Relaxed surfaces of Mn3Ga2Al2 (I4/mmm)

Miller indices refer to the conventional cell with roughly a = 2.8 Å, c = 25.0 Å. A slab's termination, or an adsorbate's site, needn't be the most stable one. Unless it was free, the lattice is the bulk crystal's, which may come from another functional.

A (001) slab (2 Al, 2 Ga and 3 Mn atoms, net moment 3.5 μB), relaxed in r2SCAN with the first 3 atoms held:
7
Lattice="2.778 0 0 0 2.778 0 0 0 25.0552" pbc="T T F"
Al 0 0 10.753
Mn 1.389 1.389 12.528
Al 0 0 14.302
Ga 0 0 7.178
Mn 1.389 1.389 8.951
Mn 1.389 1.389 16.104
Ga 0 0 17.877
